Relaxed structures from a DFT study of the reaction SiH3CH3(g) → SiH2CH3* + H* (dissociative adsorption) at two bonded surface atoms (bare Si and bare Si) on otherwise H-covered Si(110)

They can include metastable forms and reference structures, such as a clean host or a free molecule. Learned potentials proposed many of the starting structures, and made any amorphous part.

A slab (CH28Si61), relaxed in r2SCAN+rVV10 with the first 24 atoms held:
90
Lattice="11.5311 0 0 0 10.8716 0 0 0 27.5" pbc="T T F"
H 0 0.499 6
H 3.844 0.499 6
H 7.687 0.499 6
H 1.922 3.578 6
H 5.766 3.578 6
H 9.609 3.578 6
H 0 5.934 6
H 3.844 5.934 6
H 7.687 5.934 6
H 1.922 9.014 6
H 5.766 9.014 6
H 9.609 9.014 6
Si 0 1.359 7.217
Si 3.844 1.359 7.217
Si 7.687 1.359 7.217
Si 1.922 2.718 7.217
Si 5.766 2.718 7.217
Si 9.609 2.718 7.217
Si 0 6.795 7.217
Si 3.844 6.795 7.217
Si 7.687 6.795 7.217
Si 1.922 8.154 7.217
Si 5.766 8.154 7.217
Si 9.609 8.154 7.217
Si 0.001 -0.001 9.13
Si 3.842 0.004 9.138
Si 1.923 4.073 9.13
Si 5.764 4.082 9.125
Si 9.612 4.08 9.13
Si 0.006 5.437 9.132
Si 3.84 5.436 9.129
Si 7.688 5.436 9.131
Si 1.923 9.515 9.13
Si 5.76 9.514 9.13
Si 9.61 9.513 9.129
Si 7.685 10.867 9.123
Si 0.006 1.356 11.049
Si 7.687 1.359 11.036
Si 1.929 2.715 11.047
Si 5.755 2.707 11.034
Si 9.613 2.712 11.043
Si 3.837 6.802 11.042
Si 7.68 6.799 11.047
Si 9.612 8.146 11.042
Si 3.84 1.34 11.079
Si 0.008 6.797 11.052
Si 1.925 8.172 11.061
Si 5.757 8.159 11.052
Si 5.751 4.104 12.942
Si 7.691 10.839 12.929
Si 0.008 0.002 12.974
Si 1.916 4.053 12.977
Si 9.61 4.077 12.958
Si 0.007 5.428 12.966
Si 3.817 5.439 12.957
Si 7.692 5.433 12.965
Si 1.952 9.539 12.985
Si 5.745 9.519 12.973
Si 9.627 9.505 12.958
Si 3.864 0.066 13.068
Si 5.604 2.449 14.596
Si 7.673 1.351 14.825
Si 0.011 1.383 14.875
Si 1.99 2.658 14.864
Si 9.596 2.705 14.862
Si 0.007 6.799 14.873
Si 3.844 6.807 14.869
Si 7.694 6.805 14.869
Si 5.77 8.145 14.881
Si 9.618 8.143 14.87
Si 1.922 8.152 14.884
Si 3.786 1.14 15.205
H 5.822 3.665 15.906
H 7.626 0.474 16.034
H 11.515 0.501 16.084
H 1.903 3.571 16.051
H 9.552 3.568 16.086
H 0.003 5.932 16.092
H 3.843 5.919 16.077
H 7.708 5.928 16.082
H 1.916 8.999 16.115
H 5.777 8.999 16.107
H 9.609 9.015 16.085
Si 5.474 3.655 17.425
H 4.003 3.542 17.48
H 5.938 4.999 17.844
H 6.034 1.306 17.902
H 7.459 2.351 18.082
C 6.385 2.276 18.256
H 6.21 2.334 19.333

A slab (CH28Si61), relaxed in r2SCAN+rVV10 with the first 24 atoms held:
90
Lattice="11.5311 0 0 0 10.8716 0 0 0 27.5" pbc="T T F"
H 0 0.499 6
H 3.844 0.499 6
H 7.687 0.499 6
H 1.922 3.578 6
H 5.766 3.578 6
H 9.609 3.578 6
H 0 5.934 6
H 3.844 5.934 6
H 7.687 5.934 6
H 1.922 9.014 6
H 5.766 9.014 6
H 9.609 9.014 6
Si 0 1.359 7.217
Si 3.844 1.359 7.217
Si 7.687 1.359 7.217
Si 1.922 2.718 7.217
Si 5.766 2.718 7.217
Si 9.609 2.718 7.217
Si 0 6.795 7.217
Si 3.844 6.795 7.217
Si 7.687 6.795 7.217
Si 1.922 8.154 7.217
Si 5.766 8.154 7.217
Si 9.609 8.154 7.217
Si 3.842 0.004 9.137
Si 1.923 4.074 9.129
Si 5.765 4.082 9.128
Si 9.612 4.079 9.13
Si 0.005 5.437 9.132
Si 3.84 5.436 9.129
Si 7.688 5.435 9.13
Si 1.923 9.515 9.13
Si 5.761 9.514 9.129
Si 9.609 9.513 9.129
Si 0 10.87 9.13
Si 7.685 10.868 9.124
Si 0.007 1.356 11.049
Si 7.688 1.359 11.038
Si 1.928 2.716 11.045
Si 5.755 2.707 11.04
Si 9.613 2.713 11.044
Si 3.837 6.801 11.043
Si 7.68 6.797 11.047
Si 9.611 8.146 11.042
Si 3.84 1.342 11.076
Si 0.007 6.796 11.053
Si 1.924 8.17 11.06
Si 5.758 8.158 11.051
Si 7.693 10.841 12.932
Si 0.009 0.002 12.974
Si 1.916 4.054 12.974
Si 5.749 4.103 12.953
Si 9.608 4.075 12.96
Si 0.005 5.427 12.967
Si 3.817 5.441 12.959
Si 7.692 5.433 12.965
Si 1.95 9.536 12.985
Si 5.748 9.519 12.969
Si 9.628 9.506 12.956
Si 3.864 0.06 13.058
Si 5.598 2.441 14.605
Si 7.669 1.348 14.831
Si 0.007 1.383 14.875
Si 1.99 2.654 14.856
Si 9.591 2.705 14.866
Si 0.007 6.798 14.873
Si 3.848 6.81 14.869
Si 7.696 6.81 14.864
Si 5.773 8.149 14.878
Si 9.621 8.146 14.868
Si 1.923 8.151 14.886
Si 3.78 1.125 15.194
H 7.615 0.478 16.045
H 1.909 3.567 16.044
H 5.717 3.653 15.96
H 11.517 0.502 16.085
H 9.55 3.571 16.086
H 0.001 5.932 16.093
H 3.86 5.923 16.079
H 7.712 5.935 16.077
H 1.914 8.998 16.118
H 5.78 9.002 16.104
H 9.611 9.02 16.083
Si 5.806 3.519 17.509
H 6.609 2.302 17.748
H 3.561 2.578 17.875
H 6.561 4.738 17.88
H 3.535 4.349 17.994
C 4.106 3.452 18.234
H 4.197 3.378 19.321

A slab (CH28Si61), relaxed in r2SCAN+rVV10 with the first 24 atoms held:
90
Lattice="11.5311 0 0 0 10.8716 0 0 0 27.5" pbc="T T F"
H 0 0.499 6
H 3.844 0.499 6
H 7.687 0.499 6
H 1.922 3.578 6
H 5.766 3.578 6
H 9.609 3.578 6
H 0 5.934 6
H 3.844 5.934 6
H 7.687 5.934 6
H 1.922 9.014 6
H 5.766 9.014 6
H 9.609 9.014 6
Si 0 1.359 7.217
Si 3.844 1.359 7.217
Si 7.687 1.359 7.217
Si 1.922 2.718 7.217
Si 5.766 2.718 7.217
Si 9.609 2.718 7.217
Si 0 6.795 7.217
Si 3.844 6.795 7.217
Si 7.687 6.795 7.217
Si 1.922 8.154 7.217
Si 5.766 8.154 7.217
Si 9.609 8.154 7.217
Si -0.001 0 9.13
Si 3.842 0.005 9.137
Si 1.924 4.071 9.13
Si 5.765 4.082 9.131
Si 9.613 4.078 9.13
Si 0.008 5.434 9.13
Si 3.839 5.435 9.13
Si 7.69 5.434 9.131
Si 1.921 9.517 9.13
Si 5.76 9.515 9.129
Si 9.608 9.514 9.128
Si 7.684 10.87 9.123
Si 7.689 1.356 11.041
Si 9.612 2.713 11.044
Si 0.007 6.794 11.049
Si 3.832 6.803 11.042
Si 7.681 6.796 11.047
Si 9.614 8.141 11.036
Si 5.756 8.153 11.045
Si 3.842 1.344 11.078
Si 0.005 1.355 11.051
Si 1.927 2.716 11.051
Si 5.757 2.708 11.052
Si 1.923 8.175 11.059
Si 7.714 10.817 12.918
Si 0.013 0.001 12.976
Si 3.892 0.042 13.046
Si 1.906 4.065 12.973
Si 5.737 4.134 12.972
Si 9.601 4.073 12.961
Si 7.694 5.441 12.972
Si 11.526 5.433 12.968
Si 3.802 5.459 12.967
Si 1.954 9.534 12.992
Si 5.769 9.502 12.968
Si 9.644 9.486 12.956
Si 5.569 2.35 14.447
Si 7.641 1.332 14.809
Si 11.513 1.383 14.878
Si 1.95 2.675 14.86
Si 9.561 2.698 14.862
Si 0.007 6.798 14.88
Si 3.843 6.814 14.889
Si 7.692 6.802 14.883
Si 5.774 8.146 14.885
Si 9.618 8.139 14.88
Si 1.921 8.157 14.896
Si 3.76 1.171 15.163
H 7.555 0.474 16.027
H 11.508 0.504 16.089
H 1.906 3.563 16.066
H 9.522 3.558 16.084
H 0.011 5.922 16.091
H 3.855 5.913 16.083
H 7.69 5.912 16.085
H 1.896 9.019 16.115
H 5.789 9.024 16.093
H 9.614 9.03 16.081
H 5.775 0.018 17.931
H 3.712 9.641 17.973
H 3.287 1.786 18.297
Si 4.568 10.581 18.741
C 3.64 1.268 19.19
H 4.285 1.952 19.745
H 2.775 1.04 19.815
H 5.016 9.885 19.977
